Relaxed structures: P63/mmc InGaO3(0001) on P42/mnm TiO2(110)

4 cells of InGaO3(0001) on 2 of TiO2(110), with [01-10] along [001]; the film is strained by +2.8% and −2.3% in the plane and −0.1% along its normal. The learned potential PET-MAD placed the film on the substrate, for up to three pairs of terminations. DFT then relaxed up to 6 Å on each side of the interface, with the rest of the substrate held and the rest of the film rigid, and the same atoms of each slab alone.

The strained slab of P63/mmc InGaO3(0001) alone (12 Ga, 12 In and 36 O atoms), relaxed in r2SCAN+rVV10:
60
Lattice="5.9148 0 0 0 6.4877 0 0 0 33.6" pbc="T T F"
O 0.354 2.756 7.185
O 0.354 6 7.185
Ga 0.27 1.134 7.924
Ga 0.27 4.378 7.924
O 5.709 1.134 9.68
O 5.709 4.378 9.68
O 2.624 2.756 9.769
O 2.624 6 9.769
In 3.624 1.134 10.726
In 3.624 4.378 10.726
In 0.754 2.756 10.886
In 0.754 6 10.886
O 4.694 2.757 11.804
O 4.694 6 11.804
O 1.712 1.135 11.891
O 1.712 4.378 11.891
Ga 1.684 1.135 13.8
O 3.623 1.135 13.8
O 0.665 2.757 13.8
Ga 4.641 2.757 13.8
Ga 1.684 4.378 13.8
O 3.623 4.379 13.8
O 0.665 6.001 13.8
Ga 4.641 6 13.8
O 1.717 1.133 15.753
O 4.675 2.755 15.753
O 1.717 4.377 15.753
O 4.675 5.999 15.753
In 3.675 1.133 16.802
In 0.718 2.755 16.802
In 3.675 4.377 16.802
In 0.718 5.998 16.802
O 5.634 1.132 17.851
O 2.676 2.754 17.851
O 5.634 4.376 17.851
O 2.676 5.998 17.851
O 3.731 1.134 19.805
Ga 5.669 1.134 19.805
O 0.774 2.756 19.805
Ga 2.712 2.756 19.805
O 3.731 4.378 19.805
Ga 5.669 4.378 19.805
O 0.774 6 19.805
Ga 2.712 6 19.805
O 2.686 2.756 21.716
O 2.686 5.999 21.716
O 5.614 1.133 21.804
O 5.614 4.377 21.804
In 3.639 1.133 22.726
In 3.639 4.377 22.726
In 0.77 2.756 22.875
In 0.77 6 22.875
O 1.763 1.135 23.829
O 1.763 4.379 23.829
O 4.597 2.757 23.929
O 4.597 6 23.929
Ga 4.156 2.758 25.697
Ga 4.156 6.002 25.697
O 4.062 1.136 26.442
O 4.062 4.38 26.442
